Relaxed crystal structures

TlAl3Te5 (R32), relaxed in r2SCAN:
{"group": "R32", "cell": {"a": 15.154, "c": 18.428}, "sites": [["Tl", "3a", 0, 0, 0], ["Tl", "9e", 0.2552, 0, 0.5], ["Al", "18f", 0.8118, 0.9347, 0.2675], ["Al", "18f", 0.0652, 0.7462, 0.083], ["Te", "6c", 0, 0, 0.326], ["Te", "18f", 0.8019, 0.1045, 0.2792], ["Te", "18f", 0.1114, 0.9259, 0.1305], ["Te", "9d", 0.4381, 0, 0], ["Te", "9e", 0.811, 0, 0.5]]}

Pb4Al6O12Te (I-43m), relaxed in r2SCAN:
{"group": "I-43m", "cell": {"a": 9.412}, "sites": [["Pb", "8c", 0.1994, 0.1994, 0.1994], ["Al", "12d", 0.25, 0.5, 0], ["O", "24g", 0.1517, 0.1517, 0.4564], ["Te", "2a", 0, 0, 0]]}

Sr6AuAl7O16 (I-42d), relaxed in r2SCAN:
{"group": "I-42d", "cell": {"a": 12.325, "c": 12.468}, "sites": [["Sr", "8c", 0, 0, 0.2366], ["Sr", "8d", 0.8644, 0.25, 0.125], ["Sr", "8d", 0.3909, 0.25, 0.125], ["Al", "4b", 0, 0, 0.5], ["Al", "8d", 0.1265, 0.25, 0.125], ["Al", "16e", 0.0146, 0.7643, 0.3589], ["O", "16e", 0.9338, 0.6886, 0.4438], ["O", "16e", 0.1483, 0.7173, 0.332], ["O", "16e", 0.9592, 0.7943, 0.2299], ["O", "16e", 0.0429, 0.8962, 0.4128], ["Au", "4a", 0, 0, 0]]}

RbKAl2O4 (Pbca), relaxed in r2SCAN:
{"group": "Pbca", "cell": {"a": 5.504, "b": 11.05, "c": 15.576}, "sites": [["K", "8c", 0.7562, 0.0042, 0.06], ["Rb", "8c", 0.7849, 0.2563, 0.1843], ["Al", "8c", 0.2628, 0.0077, 0.188], ["Al", "8c", 0.2685, 0.2606, 0.0629], ["O", "8c", 0.5407, 0.2895, 0.0078], ["O", "8c", 0.1744, 0.399, 0.1084], ["O", "8c", 0.0396, 0.4907, 0.2766], ["O", "8c", 0.3117, 0.1517, 0.1432]]}

KTlAl2O4 (Pbca), relaxed in r2SCAN:
{"group": "Pbca", "cell": {"a": 5.396, "b": 11.274, "c": 15.502}, "sites": [["K", "8c", 0.7404, 0.0081, 0.0607], ["Tl", "8c", 0.8253, 0.2548, 0.1876], ["Al", "8c", 0.2354, -0.0095, 0.1863], ["Al", "8c", 0.3038, 0.2452, 0.0603], ["O", "8c", 0.619, 0.2666, 0.0336], ["O", "8c", 0.1933, 0.3694, 0.1174], ["O", "8c", 0.0723, 0.4827, 0.2775], ["O", "8c", 0.2723, 0.1132, 0.1181]]}

RbTlAl2O4 (Pbca), relaxed in r2SCAN:
{"group": "Pbca", "cell": {"a": 5.483, "b": 11.257, "c": 15.715}, "sites": [["Tl", "8c", 0.748, -0.0116, 0.0609], ["Rb", "8c", 0.7864, 0.2425, 0.188], ["Al", "8c", 0.2515, -0.0001, 0.1875], ["Al", "8c", 0.2802, 0.2546, 0.0627], ["O", "8c", 0.5736, 0.2787, 0.0199], ["O", "8c", 0.1815, 0.3831, 0.1168], ["O", "8c", 0.0524, 0.4875, 0.2765], ["O", "8c", 0.2926, 0.1385, 0.1378]]}

RbTlAl2O4 (R3), relaxed in r2SCAN:
{"group": "R3", "cell": {"a": 5.475, "c": 14.066}, "sites": [["Tl", "3a", 0, 0, 0.395], ["Rb", "3a", 0, 0, 0.6402], ["Al", "3a", 0, 0, 0.1277], ["Al", "3a", 0, 0, 0.8782], ["O", "3a", 0, 0, 0.0025], ["O", "9b", 0.4019, -0.0029, 0.5001]]}

RbTlAl2O4 (Pmn21), relaxed in r2SCAN:
{"group": "Pmn2_1", "cell": {"a": 5.722, "b": 5.57, "c": 7.808}, "sites": [["Rb", "2a", 0, 0.1793, 0], ["Tl", "2a", 0, 0.6683, 0.2633], ["Al", "2a", 0, 0.2033, 0.4928], ["Al", "2a", 0, 0.7016, 0.7401], ["O", "2a", 0, 0.4045, 0.6654], ["O", "2a", 0, 0.9031, 0.565], ["O", "4b", 0.246, 0.2566, 0.3627]]}

RbTlAl2O4 (Pbca), relaxed in r2SCAN:
{"group": "Pbca", "cell": {"a": 5.579, "b": 11.352, "c": 15.631}, "sites": [["Rb", "8c", 0.7454, 0, 0.0689], ["Tl", "8c", 0.8867, 0.2495, 0.1911], ["Al", "8c", 0.242, -0.0005, 0.1849], ["Al", "8c", 0.3151, 0.2503, 0.058], ["O", "8c", 0.6244, 0.2512, 0.0331], ["O", "8c", 0.2333, 0.3769, 0.1163], ["O", "8c", 0.0233, 0.4992, 0.2574], ["O", "8c", 0.2404, 0.1241, 0.1176]]}

TlAl3Te5 (P213), relaxed in r2SCAN:
{"group": "P2_13", "cell": {"a": 10.54}, "sites": [["Tl", "4a", 0.3823, 0.3823, 0.3823], ["Al", "12b", 0.967, 0.8554, 0.2056], ["Te", "4a", 0.0491, 0.0491, 0.0491], ["Te", "4a", 0.6983, 0.6983, 0.6983], ["Te", "12b", 0.1321, 0.1918, 0.4523]]}
